Relaxed structures: Fm-3m VH2(110) on Pm-3m SmRh(110)

4 cells of VH2(110) on 3 of SmRh(110), with [1-10] along [1-11]; the film is strained by +1.6% and +1.6% in the plane and −0.9% along its normal. The learned potential PET-MAD placed the film on the substrate, for up to three pairs of terminations. DFT then relaxed up to 6 Å on each side of the interface, with the rest of the substrate held and the rest of the film rigid, and the same atoms of each slab alone.

The interface (56 H, 15 Rh, 15 Sm and 28 V atoms), relaxed in r2SCAN+rVV10:
114
Lattice="3.4682 4.9047 0 -6.9363 4.9047 0 0 0 33.6" pbc="T T F"
Sm -6.934 4.905 6.648
Sm -3.466 4.905 6.648
Sm 0.002 4.905 6.648
Rh -1.731 2.445 6.885
Rh -5.199 7.35 6.885
Rh -1.731 7.35 6.885
Sm -3.464 2.451 9.047
Sm 0.004 2.451 9.047
Rh -5.202 4.902 8.962
Rh -1.734 4.902 8.962
Rh 1.734 4.902 8.962
Sm -3.464 7.356 9.047
Sm 0 0 11.392
Rh -1.734 2.452 11.392
Rh 1.734 2.452 11.392
Sm -3.468 4.905 11.392
Sm 0 4.905 11.392
Rh -1.734 7.357 11.392
Sm -3.441 2.449 13.722
Rh -5.251 4.79 13.839
Rh -1.733 4.906 13.85
Rh 1.747 4.979 13.808
Sm -3.525 7.278 13.815
Sm 0.109 2.482 13.974
Rh -2.114 7.168 16.206
Rh -1.335 2.512 16.288
Sm -3.451 4.483 16.266
Sm -0.101 5.367 16.308
Sm 3.226 4.653 16.389
Rh -5.264 6.928 17.152
H -5.251 5.168 17.479
H 0.312 1.98 18.284
H -1.479 3.597 18.325
H -1.323 7.025 18.279
H -3.371 8.523 18.371
H 1.997 4.801 18.467
V -3.125 6.752 18.54
V -1.49 1.775 18.625
V 0.336 3.773 18.646
H -3.365 4.773 18.586
H 0.318 5.801 18.564
V -5.177 3.843 18.753
V -2.288 4.11 19.944
H -2.291 5.939 19.95
H -0.578 1.076 20.004
V 1.077 1.804 19.988
H -0.577 4.702 19.976
H -5.775 4.892 20.031
V -0.578 6.541 19.969
H -4.082 7.208 20
V -3.972 9.06 19.988
H -2.375 2.317 20.052
H -4.004 3.456 20.05
H 1.28 3.57 20.095
H -3.165 4.752 21.428
H -4.901 6.015 21.435
H 0.307 5.964 21.449
V -1.442 1.685 21.479
H 0.268 2.321 21.488
H -1.435 3.524 21.453
V -4.891 4.145 21.482
V 0.285 4.135 21.473
H 2.042 4.768 21.456
V -3.151 6.578 21.454
H -1.425 7.205 21.462
H -3.144 8.424 21.472
H -0.544 1.084 22.921
V 1.183 1.703 22.921
H -2.294 2.321 22.921
H -4.013 3.536 22.921
H 1.19 3.536 22.921
V -2.285 4.155 22.921
V 2.917 4.155 22.921
H -5.762 4.774 22.921
H -0.56 4.774 22.921
H -2.278 5.988 22.921
V -0.551 6.607 22.921
H -4.028 7.226 22.921
V -1.433 1.685 24.36
H 0.317 2.309 24.366
H -1.428 3.542 24.367
V -4.902 4.138 24.36
V 0.301 4.138 24.36
H -3.151 4.761 24.366
H 2.051 4.761 24.366
H -4.896 5.994 24.367
H 0.306 5.994 24.367
V -3.167 6.59 24.36
H -1.417 7.213 24.366
H -3.162 8.446 24.367
H -0.432 1.037 25.732
H -2.379 2.415 25.727
H -3.901 3.49 25.732
H 1.302 3.49 25.732
H -5.847 4.867 25.727
H -0.645 4.867 25.727
H -2.167 5.942 25.732
H -4.113 7.32 25.727
V 1.202 1.736 25.908
V -2.267 4.188 25.908
V 2.936 4.188 25.908
V -0.533 6.64 25.908
V -1.592 1.466 26.899
V -5.06 3.919 26.899
V 0.142 3.919 26.899
V -3.326 6.371 26.899
H 0.179 2.173 27.37
H -1.514 3.367 27.376
H -3.289 4.625 27.37
H 1.913 4.625 27.37
H -4.983 5.819 27.376
H 0.22 5.819 27.376
H -1.555 7.077 27.37
H -3.249 8.271 27.376

The strained slab of Fm-3m VH2(110) alone (56 H and 28 V atoms), relaxed in r2SCAN+rVV10:
84
Lattice="3.4682 4.9047 0 -6.9363 4.9047 0 0 0 22.4" pbc="T T F"
H 0.137 2.121 6.742
H -1.52 3.292 6.74
H -3.331 4.573 6.742
H 1.871 4.573 6.741
H -4.988 5.745 6.74
H 0.214 5.745 6.74
H -1.597 7.026 6.742
H -3.254 8.197 6.74
V -1.561 1.477 7.175
V -5.029 3.93 7.176
V 0.173 3.93 7.175
V -3.295 6.383 7.176
V 1.056 1.498 8.209
V -2.412 3.95 8.209
V 2.79 3.95 8.209
V -0.678 6.402 8.209
H -0.567 0.804 8.373
H -2.525 2.189 8.375
H -4.034 3.256 8.373
H 1.167 3.256 8.373
H -5.994 4.642 8.375
H -0.791 4.642 8.375
H -2.3 5.709 8.373
H -4.26 7.094 8.375
V -1.545 1.497 9.692
H 0.195 2.106 9.731
H -1.551 3.341 9.73
V -5.013 3.95 9.692
V 0.189 3.95 9.692
H -3.273 4.558 9.731
H 1.929 4.558 9.731
H -5.019 5.793 9.73
H 0.183 5.793 9.73
V -3.279 6.402 9.692
H -1.539 7.011 9.731
H -3.285 8.246 9.73
H -0.669 0.88 11.198
V 1.058 1.5 11.197
H -2.418 2.118 11.197
H -4.137 3.333 11.198
H 1.065 3.333 11.198
V -2.41 3.952 11.197
V 2.792 3.952 11.197
H -5.887 4.571 11.197
H -0.684 4.571 11.197
H -2.403 5.785 11.198
V -0.676 6.404 11.197
H -4.153 7.023 11.197
V -1.558 1.482 12.636
H 0.193 2.106 12.642
H -1.552 3.338 12.643
V -5.026 3.934 12.636
V 0.176 3.934 12.636
H -3.275 4.558 12.642
H 1.927 4.558 12.642
H -5.021 5.791 12.643
H 0.182 5.791 12.643
V -3.292 6.387 12.636
H -1.541 7.01 12.642
H -3.286 8.243 12.643
H -0.557 0.834 14.008
H -2.503 2.212 14.003
H -4.025 3.286 14.008
H 1.177 3.286 14.008
H -5.971 4.664 14.003
H -0.769 4.664 14.003
H -2.291 5.739 14.008
H -4.237 7.117 14.003
V 1.077 1.532 14.184
V -2.391 3.985 14.184
V 2.811 3.985 14.184
V -0.657 6.437 14.184
V -1.716 1.263 15.175
V -5.184 3.716 15.175
V 0.018 3.716 15.175
V -3.45 6.168 15.175
H 0.055 1.969 15.646
H -3.413 4.422 15.646
H 1.789 4.422 15.646
H -1.679 6.874 15.646
H -1.639 3.163 15.652
H -5.107 5.616 15.652
H 0.095 5.616 15.652
H -3.373 8.068 15.652
